Relaxed structures: Cu3BiS4

One point defect at a time was put into Cu3BiS4: Bi vacancy; H interstitial. The perfect cell has 32 atoms. Its lattice was held, and the atoms relaxed.

A neutral Bi vacancy in Cu3BiS4 (I-42m), 32-atom cell, relaxed in r2SCAN:
{"group": "I-4m2", "cell": {"a": 7.736, "c": 21.602}, "sites": [["Bi", "2b", 0, 0, 0.5], ["Bi", "2c", 0, 0.5, 0.25], ["Bi", "2d", 0, 0.5, 0.75], ["Cu", "4e", 0, 0, 0.2516], ["Cu", "4f", 0, 0.5, 0.0053], ["Cu", "16j", 0.2403, 0.2493, 0.1217], ["S", "8i", 0, 0.22, 0.8197], ["S", "8i", 0, 0.2207, 0.3216], ["S", "8i", 0, 0.2717, 0.066], ["S", "8i", 0, 0.2813, 0.5689]]}

A neutral Bi vacancy in Cu3BiS4 (I-42m), 32-atom cell, relaxed in PBEsol:
{"group": "I-4m2", "cell": {"a": 7.664, "c": 21.419}, "sites": [["Bi", "2b", 0, 0, 0.5], ["Bi", "2c", 0, 0.5, 0.25], ["Bi", "2d", 0, 0.5, 0.75], ["Cu", "4e", 0, 0, 0.2516], ["Cu", "4f", 0, 0.5, 0.0049], ["Cu", "16j", 0.2416, 0.2493, 0.1219], ["S", "8i", 0, 0.2179, 0.8202], ["S", "8i", 0, 0.219, 0.3223], ["S", "8i", 0, 0.2713, 0.0661], ["S", "8i", 0, 0.284, 0.5695]]}

A neutral H interstitial in Cu3BiS4 (I-42m), 32-atom cell, relaxed in r2SCAN:
33
Lattice="5.4705 5.4705 0 -5.4705 5.4705 0 0 -5.4705 10.8008" pbc="T T T"
Bi -5.453 5.453 0.024
Cu -2.681 2.681 0.075
Cu 2.702 2.768 0.137
Bi -0.14 5.61 0.058
S 1.629 1.396 1.537
S 4.074 3.841 1.537
S -1.336 3.856 1.528
S 1.615 6.806 1.528
Cu -2.628 5.342 2.72
Cu 0.128 8.099 2.72
Cu 0.153 2.624 2.759
Cu 2.846 5.317 2.759
S -1.12 1.12 3.902
S -1.153 6.624 3.869
S -4.165 4.165 3.954
S 1.317 4.154 3.995
Cu 0.062 -0.062 5.425
Bi -2.65 2.65 5.412
Cu 0.031 5.44 5.371
Bi 2.831 2.639 5.479
S -1.192 -1.194 6.944
S -4.33 1.223 6.888
S 1.194 1.192 6.944
S -1.223 4.33 6.888
Cu -2.806 -0.074 8.061
Cu 0.074 2.806 8.061
Cu 0.004 -2.711 8.184
Cu 2.711 -0.004 8.184
H -2.61 2.61 8.287
S -1.814 1.814 9.026
S 3.952 1.519 9.331
S 1.56 3.91 9.382
S 1.41 -1.41 9.536

A neutral H interstitial in Cu3BiS4 (I-42m), 32-atom cell, relaxed in PBEsol:
33
Lattice="5.4192 5.4192 0 -5.4192 5.4192 0 0 -5.4192 10.7093" pbc="T T T"
Bi -5.398 5.398 0.011
Bi -0.157 5.576 0.033
Cu -2.654 2.654 0.091
Cu 2.693 2.727 0.123
S 1.613 1.399 1.534
S -1.337 3.824 1.519
S 4.021 3.807 1.534
S 1.595 6.756 1.519
Cu 0.141 2.611 2.735
Cu -2.611 5.297 2.695
Cu 2.808 5.278 2.735
Cu 0.122 8.03 2.695
S -1.146 6.565 3.838
S -1.107 1.107 3.86
S -4.137 4.137 3.903
S 1.286 4.133 3.949
Cu 0.027 5.393 5.329
Cu 0.065 -0.065 5.369
Bi -2.626 2.626 5.372
Bi 2.797 2.622 5.444
S -1.149 -1.181 6.899
S 1.181 1.149 6.899
S -4.285 1.186 6.852
S -1.186 4.285 6.852
Cu -2.757 -0.078 8.005
Cu 0.078 2.757 8.005
Cu 0.026 -2.695 8.12
Cu 2.695 -0.026 8.12
H -2.621 2.621 8.185
S -1.807 1.807 8.937
S 3.903 1.516 9.244
S 1.571 3.848 9.289
S 1.412 -1.412 9.45
